Cubic PdIn2F6 from first principles

PdIn2F6 was modelled from PdTl2F6 (Fm-3m; itself a constructed crystal) by replacing Tl by In.

r2SCAN: meta-GGA DFT (our DFT code), gave the structure
HSE06: hybrid DFT (VASP), at the r2SCAN geometry
PBEsol: plane-wave DFT (our DFT code), relaxed for itself
SevenNet-l3i5: machine-learned potential, relaxed for itself

Computing times, on virtual CPUs of a shared AMD EPYC server
Method | k-points | One run
r2SCAN (our DFT code) | 5×5×5 | 21 s on 1 CPU
PBEsol (our DFT code) | 5×5×5 | 16 s on 1 CPU
mBJ (VASP) | 5×5×5 | not given
TASK (VASP) | 5×5×5 | not given
HSE06 (VASP) | 3×3×3 | not given
DD-RSH-CAM (VASP) | 3×3×3 | not given
SevenNet-l3i5 | n/a | under 1 s on 1 CPU
One run is the wall time to compute the 9-atom cell from scratch, at fixed geometry with those k-points, plus any analysis of its bands, orbitals and charges, which differs between methods. One run of DD-RSH-CAM (VASP) leaves out the run for its permittivity.

A machine-learned potential finds that this structure, once disturbed, distorts and gains at least 235 meV per atom.

Cubic, Fm-3m (No. 225), with a = 8.537 Å
F 24e (0, 0, 0.225)
Pd 4a (0, 0, 0)
In 8c (1/4, 1/4, 1/4)

Pd has 6 F at 1.92 Å.

At 0 K, r2SCAN finds a vibration that is very soft or unstable, though PBEsol in the program VASP finds no imaginary vibration at the zone centre.

Property | Method and value
Band gap (eV) | r2SCAN gives 0.90, HSE06 gives 1.71, PBEsol gives 0.73
Formation energy (eV/atom) | r2SCAN gives −1.666, PBEsol gives −1.491, SevenNet-l3i5 gives −1.600
Volume per atom (Å³) | r2SCAN gives 17.28, PBEsol gives 17.02, SevenNet-l3i5 gives 15.67
Bulk modulus (GPa) | PBEsol gives 21
Harmonic-mean electron mass (m_e) | r2SCAN gives 1.713, PBEsol gives 1.526
Harmonic-mean hole mass (m_e) | r2SCAN gives 1.69, PBEsol gives 1.62
Shear modulus (GPa) | PBEsol gives 5
Debye temperature from elasticity (K) | PBEsol gives 132

In r2SCAN the gap is direct; the valence edge is mainly In s and F p; the conduction edge is mainly Pd d and F p. In VASP, PBEsol gives a band gap of 0.55 eV (while in our DFT code it gives 0.73 eV). mBJ in the program VASP disagrees on the harmonic-mean electron mass, giving 3.314 m_e. The hybrid DD-RSH-CAM in the program VASP disagrees on the band gap, giving 3.04 eV.